Relaxed structures from a DFT study of these cases:
- aniline adsorbed on α-cristobalite SiO2(101) with 4.9 Si-H per nm²
- the reaction Si-H* + aniline → Si-NHPh* + H2 on α-cristobalite SiO2(101) with 4.9 Si-H per nm²
- the reaction aniline → NHPh* + H* (by N-H scission, opening one of the surface's Si-O bonds) on α-cristobalite SiO2(101) with 4.9 Si-H per nm²

They can include metastable forms and reference structures, such as a clean host or a free molecule. Learned potentials proposed many of the starting structures, and made any amorphous part.

A slab (C6H21NO56Si32), relaxed in r2SCAN+rVV10 with the first 40 atoms held:
116
Lattice="12.8567 0 0 -2.0524 12.6918 0 0 0 27.5" pbc="T T F"
H 7.08 2.814 6
H 3.353 5.987 6
H -0.375 9.16 6
H 8.755 12.333 6
H 1.73 0.184 6.474
H 10.859 3.357 6.474
H 7.132 6.53 6.474
H 3.405 9.703 6.474
O 5.86 1.102 7.332
O 2.133 4.275 7.332
O 11.262 7.448 7.332
O 7.535 10.621 7.332
Si 6.589 2.542 7.355
Si 2.862 5.715 7.355
Si -0.866 8.888 7.355
Si 8.264 12.061 7.355
Si 2.254 0.294 7.843
O 9.266 0.518 7.774
Si 11.383 3.467 7.843
O 5.539 3.691 7.774
Si 7.656 6.64 7.843
O 1.812 6.864 7.774
Si 3.929 9.813 7.843
O 10.942 10.037 7.774
O 0 2.816 7.898
O 9.129 5.989 7.898
O 5.402 9.162 7.898
O 1.675 12.335 7.898
Si 5.232 0.017 8.345
O 2.383 1.84 8.29
Si 1.505 3.19 8.345
O 11.512 5.013 8.29
Si 10.634 6.363 8.345
O 7.785 8.186 8.29
Si 6.907 9.536 8.345
O 4.058 11.358 8.29
O 7.806 2.577 8.414
O 4.078 5.75 8.414
O 0.351 8.923 8.414
O 9.48 12.096 8.414
Si 9.104 1.719 8.845
Si 5.376 4.893 8.846
Si 1.647 8.064 8.844
Si 10.779 11.238 8.846
O 10.408 2.673 8.866
O 6.68 5.847 8.865
O 2.954 9.017 8.865
O -0.774 12.193 8.865
O 5.266 0.641 9.837
O 1.538 3.816 9.836
O 10.666 6.988 9.836
O 6.947 10.163 9.836
O 8.902 1.124 10.33
O 5.174 4.304 10.333
O 1.425 7.467 10.322
O 10.581 10.643 10.332
Si 4.705 0.349 11.32
O 0.234 2.098 11.315
Si 0.978 3.533 11.321
O 9.368 5.278 11.33
Si 10.117 6.71 11.327
O 5.685 8.43 11.339
Si 6.403 9.875 11.324
O 1.917 11.604 11.315
O 3.656 1.5 11.743
O -0.067 4.686 11.746
O 9.075 7.871 11.744
Si 9.512 1.275 11.819
Si 5.777 4.449 11.825
O 3.531 6.93 11.812
Si 2.063 7.603 11.801
Si -1.661 10.791 11.82
O 5.342 11.017 11.751
O 10.98 0.609 11.896
O 7.25 3.795 11.897
O -0.195 10.123 11.897
O 2.216 9.155 12.229
O -1.519 12.345 12.248
Si 12.49 0.996 12.339
O 9.65 2.825 12.254
Si 8.759 4.175 12.348
O 5.895 5.992 12.289
Si 5.009 7.347 12.332
Si 1.319 10.496 12.337
O 5.912 0.38 12.398
O 2.185 3.556 12.398
O 11.324 6.74 12.401
O 7.601 9.923 12.408
O 8.526 0.498 12.834
Si 3.493 2.699 12.824
O 4.8 3.652 12.834
Si -0.221 5.887 12.831
O 1.085 6.838 12.827
Si 8.912 9.063 12.835
O 10.211 10.026 12.843
Si 5.175 12.228 12.82
H 12.528 1.516 13.714
H 8.797 4.687 13.726
H 1.368 11.011 13.714
N 4.941 8.039 13.893
H 5.245 8.996 13.995
H 3.308 2.17 14.18
H -0.404 5.355 14.185
H 8.724 8.529 14.187
H 4.996 11.691 14.176
H 4.11 5.551 14.36
C 4.051 7.635 14.899
C 3.675 6.294 15.018
H 3.789 9.614 15.694
C 3.505 8.571 15.782
C 2.753 5.909 15.98
H 2.469 4.866 16.052
C 2.595 8.173 16.75
C 2.205 6.843 16.852
H 2.181 8.913 17.425
H 1.487 6.538 17.603

A slab (C6H21NO56Si32), relaxed in r2SCAN+rVV10 with the first 40 atoms held:
116
Lattice="12.8567 0 0 -2.0524 12.6918 0 0 0 27.5" pbc="T T F"
H 7.08 2.814 6
H 3.353 5.987 6
H -0.375 9.16 6
H 8.755 12.333 6
H 1.73 0.184 6.474
H 10.859 3.357 6.474
H 7.132 6.53 6.474
H 3.405 9.703 6.474
O 5.86 1.102 7.332
O 2.133 4.275 7.332
O 11.262 7.448 7.332
O 7.535 10.621 7.332
Si 6.589 2.542 7.355
Si 2.862 5.715 7.355
Si -0.866 8.888 7.355
Si 8.264 12.061 7.355
Si 2.254 0.294 7.843
O 9.266 0.518 7.774
Si 11.383 3.467 7.843
O 5.539 3.691 7.774
Si 7.656 6.64 7.843
O 1.812 6.864 7.774
Si 3.929 9.813 7.843
O 10.942 10.037 7.774
O 0 2.816 7.898
O 9.129 5.989 7.898
O 5.402 9.162 7.898
O 1.675 12.335 7.898
Si 5.232 0.017 8.345
O 2.383 1.84 8.29
Si 1.505 3.19 8.345
O 11.512 5.013 8.29
Si 10.634 6.363 8.345
O 7.785 8.186 8.29
Si 6.907 9.536 8.345
O 4.058 11.358 8.29
O 7.806 2.577 8.414
O 4.078 5.75 8.414
O 0.351 8.923 8.414
O 9.48 12.096 8.414
Si 9.104 1.719 8.845
Si 5.376 4.892 8.846
Si 1.648 8.064 8.845
Si 10.779 11.238 8.846
O 10.408 2.673 8.866
O 6.68 5.846 8.865
O 2.954 9.018 8.865
O -0.774 12.192 8.865
O 5.264 0.64 9.837
O 1.537 3.815 9.836
O 10.664 6.987 9.837
O 6.95 10.166 9.835
O 8.899 1.126 10.33
O 5.171 4.3 10.332
O 1.435 7.469 10.325
O 10.576 10.645 10.332
Si 4.694 0.357 11.319
O 0.218 2.107 11.315
Si 0.968 3.539 11.32
O 9.349 5.286 11.329
Si 10.105 6.714 11.325
O 5.664 8.441 11.322
Si 6.389 9.883 11.316
O 1.895 11.617 11.316
O 3.652 1.517 11.733
O -0.073 4.698 11.735
O 9.066 7.882 11.735
O 5.336 11.034 11.733
Si 9.503 1.281 11.821
Si 5.769 4.455 11.825
Si 2.055 7.616 11.811
Si -1.674 10.799 11.822
O 10.969 0.613 11.906
O 7.239 3.794 11.908
O 3.523 6.946 11.853
O -0.21 10.127 11.908
O 2.202 9.169 12.234
O -1.529 12.353 12.246
Si 12.481 1.003 12.342
O 9.643 2.832 12.251
O 5.895 6.002 12.27
Si 5.014 7.359 12.334
Si 1.304 10.509 12.343
O 5.897 0.383 12.402
O 2.17 3.561 12.403
Si 8.748 4.18 12.35
O 11.307 6.742 12.404
O 7.576 9.917 12.417
O 8.511 0.508 12.834
Si 3.484 2.709 12.823
O 4.781 3.674 12.836
Si -0.233 5.893 12.827
O 1.069 6.849 12.829
Si 8.898 9.067 12.832
O 10.189 10.04 12.841
Si 5.164 12.233 12.816
H 12.524 1.523 13.717
H 8.792 4.692 13.728
H 1.354 11.027 13.719
N 5.006 8.056 13.891
H 5.442 8.958 14.013
H 3.303 2.171 14.175
H -0.412 5.352 14.178
H 8.717 8.526 14.182
H 4.991 11.684 14.167
H 3.84 5.673 14.257
C 4.23 7.665 14.988
C 3.66 6.39 15.051
C 4.002 8.558 16.039
H 4.441 9.55 15.999
C 2.866 6.032 16.131
H 2.429 5.041 16.157
C 3.215 8.186 17.119
C 2.635 6.923 17.171
H 3.051 8.893 17.923
H 2.016 6.639 18.012
